Crystal record: Co4In3Sn2Sb (P3m1)

This crystal was built from Au4In3Sn2Sb (P3m1; itself a constructed crystal) by replacing Au by Pd, then replacing Pd by Co.

VASP relaxed the cell in r2SCAN, with PBE PAW potentials (Co, In_d, Sn_d, Sb), a 450 eV cutoff, Gaussian smearing of 0.1 eV. A copy was also relaxed with PBEsol (VASP), the machine-learned potential PET-OMat-S and OFR2 (VASP).

Computing times, on virtual CPUs of a shared Intel Xeon server
Method | k-points | One run
r2SCAN (VASP) | 8×8×2 | not given
PBEsol (VASP) | 8×8×2 | not given
revTPSS (VASP) | 8×8×2 | not given
OFR2 (VASP) | 8×8×2 | not given
PET-OMat-S | n/a | under 1 s on 1 CPU
PBEsol+DMFT (w2dynamics) | 10×10×2 | 13 min on 16 CPUs
One run is the wall time to compute the 10-atom cell from scratch, at fixed geometry with those k-points, plus any analysis of its bands, orbitals and charges, which differs between methods. DMFT's k-points and times are for primitive cells, which can have fewer atoms, and one run covers its bands and all the iterations of its loop.

The properties listed below are for a state with no moment on Co. OFR2 is an orbital-free form of r2SCAN, made for metals, which takes the density's Laplacian in place of the kinetic energy density. The density of states is a broadened average over interpolated bands, and can be 20% or more from the value at the Fermi level itself.

The crystal is trigonal (P3m1). Its primitive cell in POSCAR format:
Co4In3Sn2Sb
1.0
4.0162 0 0
-2.0081 3.4782 0
0 0 13.1944
In Sn Sb Co
3 2 1 4
Direct
0 0 0.4217
0 0 0.7922
0.3333 0.6667 0.9224
0.3333 0.6667 0.2882
0.6667 0.3333 0.1043
0.6667 0.3333 0.6062
0 0 0.0194
0 0 0.2002
0.3333 0.6667 0.5132
0.3333 0.6667 0.694

At 0 K, PET-OMat-S finds no imaginary vibration in a supercell of 40 atoms. In r2SCAN it is unstable against its elements.

Method | Formation energy (eV/atom) | Volume per atom (Å³) | Bulk modulus (GPa) | Density of states at E_F (states/eV per atom)
r2SCAN | 0.155 | 18.43 | n/a | 0.79
PBEsol | 0.027 | 18.07 | n/a | 0.84
PET-OMat-S | 0.067 | 19.02 | 84 | n/a
OFR2 | 0.053 | 18.10 | n/a | 0.83

It has no band gap in r2SCAN, and the states at the Fermi level are mainly Co d. Dynamical mean-field theory (PBEsol+DMFT in w2dynamics; U = 7.3 eV and J = 0.88 eV on Co d; a static U of 2 eV on Sb p) describes the paramagnet at 600 K. Such results depend on U and J, and some true Mott insulators stay metals. The paramagnet is a Fermi liquid. It has a mass enhancement of 1.5 and no large unscreened d moment.